Relaxed structures: R-3m KLaS2(10-14) on R-3m KNdS2(10-14)

1 cell of KLaS2(10-14) on 1 of KNdS2(10-14), with [1-210] along [1-210]; the film is strained by −0.5% and −2.3% in the plane and +0.9% along its normal. The learned potential PET-MAD placed the film on the substrate, for up to three pairs of terminations. DFT then relaxed up to 6 Å on each side of the interface, with the rest of the substrate held and the rest of the film rigid, and the same atoms of each slab alone.

The interface (12 K, 6 La, 6 Nd and 24 S atoms), relaxed in r2SCAN+rVV10:
48
Lattice="4.1721 0 0 0 8.7373 0 0 0 48" pbc="T T F"
S 0.002 1.05 7.028
K 2.09 7.376 7.086
Nd 2.086 2.894 7.286
S 0.001 4.919 7.326
S 2.085 3.065 10.096
K 4.171 0.676 10.21
Nd 4.17 5.086 10.196
S 2.082 7.044 10.355
S 0 5.183 13.13
K 2.086 2.761 13.287
Nd 2.086 7.129 13.287
S 0 0.339 13.444
S 2.086 7.175 16.144
Nd 0 0.384 16.301
K 0 4.753 16.301
S 2.086 2.331 16.459
S 0 0.484 19.172
Nd 2.086 2.431 19.326
K 2.086 6.802 19.328
S 0 4.381 19.483
S 2.086 2.527 22.197
Nd 4.171 4.471 22.344
K 0.001 0.12 22.36
S 2.086 6.422 22.494
S 4.171 4.56 25.221
K 2.084 2.188 25.412
La 2.084 6.54 25.398
S 4.17 8.529 25.575
S 2.084 6.654 28.32
K 4.17 4.271 28.49
La 4.17 8.636 28.486
S 2.083 1.885 28.656
S 4.171 8.732 31.398
La 2.082 1.98 31.569
K 2.083 6.35 31.568
S 4.167 3.969 31.74
S 2.085 2.064 34.485
La 4.168 4.05 34.656
K 4.169 8.419 34.655
S 2.08 6.038 34.827
S 4.167 4.132 37.568
K 2.082 1.763 37.723
La 2.082 6.099 37.743
S 4.165 8.114 37.849
S 2.084 6.258 40.615
La 4.168 8.284 40.659
K 4.171 3.804 40.847
S 2.081 1.391 40.908

The strained slab of R-3m KLaS2(10-14) alone (6 K, 6 La and 12 S atoms), relaxed in r2SCAN+rVV10:
24
Lattice="4.1721 0 0 0 8.7373 0 0 0 28.8" pbc="T T F"
K 2.076 2.249 6.628
S 4.162 4.662 6.588
La 2.076 6.517 6.846
S 4.162 8.533 6.871
S 2.077 6.703 9.651
K 4.163 4.308 9.791
La 4.162 8.714 9.761
S 2.077 1.937 9.936
S 4.166 0.032 12.684
La 2.078 2.018 12.855
K 2.078 6.387 12.855
S 4.162 4.006 13.027
S 2.08 2.101 15.771
La 4.164 4.087 15.942
K 4.164 8.456 15.941
S 2.076 6.075 16.113
S 4.163 4.169 18.854
K 2.077 1.8 19.009
La 2.078 6.136 19.029
S 4.161 8.151 19.136
S 2.08 6.295 21.901
La 4.163 8.321 21.945
K 4.167 3.842 22.133
S 2.077 1.429 22.194
